Relaxed structures from a DFT study of a Si dangling bond (backed by two Si and one O) near the interface of Al2O3/SiO2 on Si(001)

They can include metastable forms and reference structures, such as a clean host or a free molecule. Learned potentials proposed many of the starting structures, and made any amorphous part.

A periodic cell (Al84H7O238Si236, charge -1), relaxed in HSE06:
565
Lattice="10.8885 10.8885 0 -10.8885 10.8885 0 -0.3053 0.1939 35.7492" pbc="T T T"
Si -3.795 7.083 0.103
Si 9.377 9.454 0.074
Si -3.766 17.99 0.083
Si 1.065 6.563 0.295
Si 1.02 17.519 0.331
Si -1.634 9.364 0.422
Si -4.271 12.023 0.447
Si -1.038 4.266 0.532
Si 6.666 11.994 0.459
Si -1.042 15.192 0.536
Si -6.574 9.949 0.56
Si 4.343 9.943 0.568
Si -8.873 12.681 0.622
Si 2.018 12.683 0.633
Si -7.268 14.448 0.559
Si 3.624 14.45 0.565
Si -5.41 8.157 1.54
Si 5.511 8.159 1.539
Si 2.702 5.438 1.623
Si -2.714 5.512 1.605
Si 2.682 16.339 1.606
Si -2.707 16.431 1.617
Si -0.085 19.158 1.64
Si 0.011 8.201 1.66
Si 8.255 10.802 1.698
Si 5.465 13.587 1.744
Si 0.161 2.708 1.769
Si -2.734 10.888 1.795
Si -5.435 13.607 1.755
Si 0.163 13.62 1.76
Si -8.033 11.017 2.02
Si 2.882 11.027 2.021
Si -6.78 6.807 2.93
Si 4.128 6.819 2.924
Si -1.31 1.344 3.014
Si -4.052 4.139 2.996
Si -1.353 6.84 3.048
Si -9.527 9.525 3.046
Si 6.836 9.511 3.04
Si -1.289 12.269 3.042
Si -4.041 15.042 2.992
Si 1.418 4.137 3.137
Si -4.1 9.488 3.075
Si 1.391 9.549 3.061
Si 1.42 15.037 3.142
Si -1.336 17.748 3.056
Si -6.66 12.333 3.312
Si 4.244 12.34 3.324
Si -2.659 2.754 4.349
Si -5.42 5.486 4.365
Si 0.003 5.474 4.436
Si -8.117 8.17 4.36
Si -2.697 8.186 4.432
Si 2.784 8.164 4.366
Si -10.856 10.907 4.418
Si 0.034 10.91 4.429
Si -2.667 13.659 4.368
Si -5.417 16.378 4.368
Si -0.005 16.365 4.439
Si -2.695 19.082 4.426
Si 5.553 10.846 4.508
Si -5.358 10.857 4.527
Si -8.102 13.705 4.528
Si 2.788 13.708 4.524
Si -1.341 4.093 5.783
Si -4.064 6.825 5.767
Si 1.409 6.829 5.753
Si -6.782 9.511 5.801
Si 4.119 9.521 5.795
Si -1.331 9.557 5.784
Si -9.496 12.28 5.784
Si -3.979 12.276 5.779
Si 1.399 12.286 5.79
Si 6.914 12.272 5.772
Si -1.334 14.986 5.797
Si -6.734 15.057 5.826
Si 4.153 15.057 5.828
Si -4.059 17.722 5.763
Si 1.406 17.717 5.752
Si -1.328 20.446 5.781
Si -2.698 5.471 7.13
Si 0.051 8.191 7.115
Si -8.135 10.911 7.132
Si 2.757 10.909 7.131
Si -5.368 13.636 7.118
Si 5.524 13.632 7.112
Si -2.7 16.364 7.132
Si 0.051 19.081 7.114
Si 0.043 2.749 7.157
Si 2.758 5.5 7.163
Si -5.405 8.174 7.164
Si 5.483 8.173 7.162
Si -2.657 10.924 7.167
Si 8.236 10.925 7.164
Si 0.041 13.633 7.165
Si 2.757 16.392 7.162
Si -1.297 1.378 8.525
Si -4.052 4.118 8.49
Si 1.407 4.121 8.521
Si -6.781 6.843 8.533
Si -1.312 6.833 8.48
Si 4.106 6.845 8.532
Si -9.483 9.54 8.484
Si 1.405 9.541 8.483
Si -4.032 9.552 8.512
Si 6.859 9.552 8.507
Si -6.747 12.278 8.465
Si -1.298 12.262 8.529
Si 4.144 12.279 8.462
Si -4.051 15.009 8.492
Si 1.408 15.012 8.521
Si -1.311 17.724 8.481
Si -2.669 2.778 9.821
Si -5.434 10.898 9.849
Si 5.456 10.895 9.844
Si -2.671 13.666 9.823
Si 2.815 13.651 9.846
Si -5.433 5.457 9.862
Si 0.046 5.505 9.88
Si -8.14 8.206 9.886
Si -2.649 8.19 9.871
Si 2.745 8.205 9.884
Si -10.826 10.872 9.858
Si 0.06 10.869 9.86
Si -8.075 13.648 9.85
Si -5.435 16.346 9.863
Si 0.045 16.394 9.881
Si -2.649 19.079 9.871
Si -9.419 12.228 11.143
Si 1.468 12.233 11.136
Si -4.064 12.309 11.12
Si 6.827 12.306 11.113
Si -1.327 4.13 11.202
Si -4.059 6.822 11.179
Si -1.329 15.019 11.203
Si -4.061 17.712 11.179
Si 1.399 6.869 11.282
Si -6.784 9.539 11.258
Si -1.255 9.505 11.268
Si 4.103 9.54 11.253
Si -6.781 15.031 11.286
Si 4.109 15.03 11.285
Si 1.401 17.758 11.282
Si -1.251 20.395 11.268
Si 0.131 2.737 12.415
Si -2.678 10.967 12.416
Si 8.212 10.968 12.413
Si 0.131 13.626 12.415
Si 5.525 13.63 12.548
Si -2.732 5.48 12.559
Si -5.411 8.14 12.579
Si 5.473 8.14 12.577
Si -8.149 10.902 12.619
Si 2.738 10.909 12.607
Si -5.364 13.637 12.556
Si -2.735 16.369 12.56
Si 2.729 5.521 12.685
Si 2.732 16.41 12.685
Si 0.087 8.173 12.763
Si 0.095 19.063 12.766
Si -1.275 1.433 13.7
Si -4.02 9.619 13.748
Si 6.866 9.62 13.74
Si -1.278 12.324 13.7
Si 1.297 4.082 13.93
Si -6.761 12.303 13.875
Si 4.126 12.302 13.872
Si 1.298 14.972 13.93
Si -4.014 4.07 13.956
Si -1.383 6.726 14.017
Si -4.019 14.969 13.97
Si -1.38 17.615 14.011
Si -6.72 6.828 14.098
Si 4.161 6.831 14.098
Si -9.422 9.616 14.178
Si 1.457 9.627 14.156
Si -2.216 3.055 15.08
Si -2.5 8.504 15.097
Si -5.476 10.812 15.109
Si 5.409 10.807 15.106
Si -2.219 13.945 15.082
Si -2.498 19.394 15.082
Si -0.545 4.853 15.208
Si -0.324 10.826 15.222
Si 10.568 10.825 15.225
Si -7.963 13.839 15.175
Si 2.927 13.84 15.173
Si -0.545 15.742 15.207
Si 5.26 15.987 15.333
Si -7.678 8.541 15.443
Si 3.189 8.554 15.418
O -1.276 9.521 15.386
Si -5.638 15.997 15.351
O -1.276 20.411 15.38
O -6.497 9.638 15.611
O 4.386 9.633 15.605
O -6.859 14.956 15.605
O 4.034 14.954 15.603
H -4.827 11.42 16.298
H 6.057 11.413 16.295
O -2.593 13.11 16.467
O 8.298 13.115 16.469
H -0.157 5.165 16.611
O -3.165 8.336 16.592
O 7.721 8.338 16.573
O -8.552 13.256 16.585
O 2.335 13.261 16.583
H -0.155 16.056 16.61
O -0.452 0.655 16.697
O -0.45 11.544 16.696
O -5.07 5.358 16.839
O -5.106 16.262 16.866
O -7.936 8.162 17.037
O 2.881 8.197 17.006
Si -1.7 12.222 17.501
Si 9.19 12.227 17.503
Si -2.807 18.718 18.035
O -3.003 6.243 18.076
Si -2.799 7.823 18.052
O -3.01 17.137 18.057
O -7.055 10.403 18.247
O 3.827 10.413 18.238
Si -8.305 13.267 18.169
Si 2.577 13.274 18.168
Si -4.382 5.415 18.284
O -2.568 11.168 18.349
Si -4.387 16.317 18.298
Si -7.617 8.896 18.441
Si 3.236 8.913 18.409
O 8.32 11.178 18.353
O -1.066 2.436 18.513
O -6.736 12.893 18.541
O 4.145 12.902 18.544
O -1.076 13.318 18.515
O -1.307 8.062 18.631
O -1.318 18.952 18.626
O 2.314 3.831 18.855
O -9.254 12.18 18.886
O 1.627 12.188 18.884
O 2.304 14.727 18.854
O -3.953 4.017 18.972
O -3.952 14.915 18.976
O 7.078 8.662 19.121
O -3.799 8.646 19.154
O -9.039 9.01 19.234
O 1.834 9.052 19.234
Si -6.558 11.489 19.316
Si 4.323 11.495 19.311
O -5.222 6.153 19.402
O 5.698 6.162 19.446
O 4.189 8.237 19.466
O -6.665 8.281 19.543
Al -3.282 10.362 19.689
Al 7.597 10.365 19.686
O -5.052 11.125 19.893
O 5.828 11.129 19.888
Al 5.722 7.76 20.038
Si -0.937 2.719 20.07
Al -5.143 7.717 20.068
Si -0.945 13.603 20.07
O 0.104 3.914 20.287
Si -1.206 8.024 20.259
O 0.092 14.801 20.283
Si 1.706 14.922 20.35
Si -1.225 18.914 20.253
Si 1.719 4.031 20.353
Si -3.817 3.8 20.568
O -1.71 9.551 20.624
O 9.16 9.552 20.619
Al -9.349 11.912 20.58
Al 1.536 11.913 20.578
Si -3.822 14.69 20.571
O -2.347 3.096 20.749
O -7.395 11.595 20.75
O 3.484 11.594 20.746
O -0.344 1.331 20.818
Si 1.565 8.779 20.773
O -0.346 12.218 20.819
O -2.355 13.978 20.752
Si 1.554 19.659 20.773
O -1.962 6.805 20.904
O 0.267 7.886 20.867
O -1.976 17.692 20.902
O 0.246 18.783 20.866
O 2.168 5.412 20.96
O -4.987 13.704 21.04
O 5.907 13.703 21.043
O 2.138 16.308 20.957
O 2.145 2.666 21.247
O 2.138 13.559 21.245
O -3.094 11.349 21.294
O 7.793 11.36 21.288
Al -4.65 12.071 21.417
Al 6.232 12.067 21.415
O -9.501 10.269 21.487
O 1.382 10.271 21.498
O -3.735 5.045 21.632
Al -1.404 10.98 21.649
Al 9.478 10.981 21.642
O 6.014 8.107 21.702
O -3.733 15.923 21.653
O -4.833 7.939 21.763
O 2.541 8.152 21.921
O 2.512 19.031 21.934
Al -2.095 5.629 22.163
Al 2.865 6.387 22.177
Al -7.341 12.809 22.238
Al 3.54 12.813 22.237
Al -2.085 16.512 22.16
Al 2.839 17.268 22.182
O 4.486 5.828 22.527
O 4.459 16.709 22.509
O -5.741 12.046 22.793
O 5.136 12.039 22.788
O -1.04 4.526 22.902
O -1.032 15.407 22.898
Al -4.642 5.966 23.041
Al -8.539 9.92 23.057
Al 2.342 9.932 23.066
Al -4.62 16.804 23.086
Al 5.563 8.644 23.242
O 9.992 10.883 23.245
Al -5.321 8.621 23.25
O -0.9 10.89 23.255
O -8.298 11.708 23.377
O 2.583 11.716 23.378
O -6.838 9.543 23.485
O -7.542 14.048 23.549
O 3.348 14.051 23.549
O -2.833 6.443 23.556
O 4.031 9.541 23.557
O -2.825 17.312 23.562
O 2.327 5.833 23.781
O 2.32 16.717 23.79
Al 3.999 4.761 23.942
Al 4.007 15.654 23.935
O -4.497 9.987 24.099
O 6.391 10.003 24.102
O -5.02 15.407 24.09
O 5.872 15.437 24.065
O 0.496 2.469 24.248
Al -5.971 10.988 24.161
Al 4.924 11.007 24.178
O -5.106 7.27 24.303
O 5.81 7.278 24.278
O 0.495 13.359 24.262
Al -0.779 3.745 24.384
Al -0.777 14.636 24.387
Al -0.709 1.16 24.481
O -0.155 7.531 24.47
Al -0.714 12.052 24.494
Al -8.691 13.073 24.52
Al 2.199 13.082 24.524
O -0.153 18.422 24.47
O -9.219 9.422 24.618
O 1.658 9.424 24.618
Al 1.033 6.285 24.845
Al -1.887 7.207 24.798
Al -1.884 18.094 24.801
O -1.931 2.363 24.903
O -1.933 13.259 24.916
Al 1.033 17.178 24.854
O -2.057 8.946 25.036
O -2.057 19.835 25.023
Al -0.143 9.265 25.237
Al -0.144 20.156 25.229
O -0.064 4.975 25.423
O -0.07 15.871 25.426
Al -3.567 9.624 25.559
Al 7.328 9.632 25.552
O 4.085 4.708 25.716
Al -7.769 9.399 25.71
Al 3.144 9.393 25.671
O -6.74 10.943 25.742
O -10.996 11.047 25.721
O -0.12 11.045 25.733
O 4.097 15.607 25.713
O 4.155 10.96 25.756
Al -4.971 15.133 25.828
Al 5.933 15.148 25.799
O -7.138 7.785 25.935
O 3.762 7.769 25.915
Al -5.5 7.201 26.03
Al 5.405 7.207 26.008
O -5.115 13.199 26.001
O 5.78 13.21 25.983
Al -3.259 13.019 26.235
Al 7.634 13.025 26.223
O -8.229 13.062 26.224
O 2.666 13.075 26.225
O -3.189 11.127 26.325
O 7.708 11.132 26.322
O -3.279 3.935 26.378
O -3.295 14.815 26.409
O 1.488 6.56 26.531
O -2.042 6.752 26.522
O 1.486 17.454 26.539
O -2.049 17.644 26.522
O -4.655 8.67 26.639
O 6.239 8.674 26.627
O -4.604 5.853 26.726
O -4.607 16.745 26.716
Al -6.575 12.599 26.84
Al 4.324 12.615 26.84
O -0.153 9.067 27.043
O -0.162 19.963 27.035
Al 0.271 5.358 27.209
Al 0.274 16.246 27.214
Al 3.317 4.696 27.263
Al -2.909 5.389 27.328
O 2.5 9.211 27.327
Al 3.329 15.587 27.262
Al -2.91 16.279 27.336
O -8.412 9.213 27.358
Al 2.629 7.449 27.545
Al -10.721 10.997 27.463
Al 0.173 10.994 27.471
O 1.637 4.226 27.557
O 1.645 15.117 27.553
Al 2.619 18.336 27.569
O -0.067 2.075 27.688
Al -1.294 7.936 27.732
O -0.062 12.958 27.706
Al -1.295 18.827 27.731
O -1.24 4.521 27.825
O -1.234 15.406 27.824
Al 1.652 2.419 27.875
Al 1.659 13.308 27.874
O 3.897 6.206 27.963
O -2.774 12.792 27.973
O 8.107 12.803 27.966
O -6.722 14.202 28.005
O 4.178 14.208 28.009
O 3.902 17.101 27.966
Al -2.761 10.961 28.076
Al 8.128 10.97 28.075
O -9.133 11.472 28.075
O 1.767 11.467 28.063
O -2.708 8.916 28.241
O 8.182 8.922 28.232
Al -1.421 2.866 28.438
Al -4.492 8.77 28.446
Al 6.403 8.768 28.434
O -6.541 11.585 28.415
O 4.361 11.596 28.412
Al -1.419 13.755 28.443
O -0.324 6.626 28.486
Al -7.881 10.359 28.534
Al 3.033 10.359 28.5
O -0.328 17.517 28.48
O -1.1 10.842 28.718
O 9.79 10.858 28.717
O -6.26 9.024 28.903
O 4.64 9.033 28.886
O -4.228 10.717 28.997
O 6.667 10.723 29.001
O -2.804 5.76 29.338
O -2.806 16.644 29.327
O -4.843 7.144 29.432
O 6.04 7.137 29.417
O 2.317 7.242 29.415
O 2.319 18.121 29.433
O 2.242 2.728 29.671
Al -0.984 5.305 29.668
Al -6.751 6.731 29.695
Al 4.134 6.727 29.686
Si -5.43 11.581 29.713
Si 5.466 11.589 29.714
O 2.247 13.615 29.663
Al -0.973 16.198 29.67
Al -6.868 14.149 29.784
Al 4.024 14.154 29.79
O -1.519 3.554 30.057
O -1.516 14.45 30.061
O 0.807 4.847 30.235
O -8.067 9.875 30.236
O 2.836 9.882 30.208
O -5.542 13.087 30.221
O 5.351 13.092 30.227
O 0.817 15.738 30.24
O 4.11 5.02 30.426
Si -0.921 10.759 30.365
Si 9.97 10.754 30.366
O 4.123 15.914 30.432
Si -3.769 6.48 30.47
Si -6.581 9.237 30.533
Si 4.319 9.238 30.515
Si -3.775 17.363 30.457
Al 1.234 6.709 30.743
O -1.195 9.223 30.719
O -10.312 11.058 30.727
O 0.578 11.067 30.704
O -1.192 20.096 30.676
Al 1.244 17.62 30.787
Si 1.38 3.448 30.931
O -5.737 10.549 30.946
O 5.149 10.552 30.944
O -1.938 11.825 30.922
O 8.946 11.814 30.924
Si 1.391 14.339 30.926
O -0.621 6.644 30.995
O -0.627 17.523 30.994
O -6.549 7.811 31.187
O 4.34 7.814 31.169
O -3.016 7.651 31.28
O -3.026 18.54 31.258
Al -1.448 2.504 31.487
Al 1.712 10.126 31.531
Al -1.433 13.4 31.487
Si -1.469 7.914 31.585
Al -9.187 10.124 31.582
Si -1.478 18.802 31.562
O -4.294 5.609 31.732
O 0.285 13.582 31.75
O -4.301 16.491 31.719
O 0.27 2.694 31.751
O 2.725 3.602 31.896
O 2.752 14.475 31.877
O 1.196 19.29 31.937
Si 3.389 5.085 31.982
O 2.237 6.14 32.032
O 1.2 8.438 31.95
Si 3.404 15.962 31.989
O 2.242 17.003 32.06
O -2.58 2.869 32.676
O 2.62 10.941 32.727
O -8.182 10.974 32.696
O -2.553 13.737 32.696
O 4.467 5.312 33.118
O -1.051 8.06 33.139
O 4.484 16.182 33.128
O -1.07 18.966 33.113
Si -4.822 5.557 33.303
Si -4.833 16.435 33.292
Si 0.522 8.372 33.469
Si 0.491 19.296 33.461
O 0.696 20.863 33.805
O 0.659 9.894 33.987
O -4.274 15.14 34.025
Si -3.136 3.111 34.123
O -4.23 4.297 34.064
Si -3.137 14.003 34.124
Si -8.819 10.822 34.151
Si 2.032 10.78 34.199
O -4.569 6.799 34.327
O -4.562 17.657 34.325
O 1.14 7.363 34.553
O 1.101 18.337 34.587
O -3.848 12.736 34.838
O 7.012 12.753 34.823
O -9.262 12.196 34.861
O 1.591 12.167 34.889
H -7.224 14.871 34.889
H 3.654 14.858 34.889
O -1.908 3.604 35.04
O -7.882 9.849 35.05
H -1.41 10.297 35.011
O -1.935 14.531 35.05
O 3.028 9.837 35.065
O 7.897 8.446 35.545
O -2.999 8.444 35.58
O -0.33 5.598 35.679
O -5.72 11.145 35.724
O 5.185 11.144 35.732
O -0.33 16.513 35.679
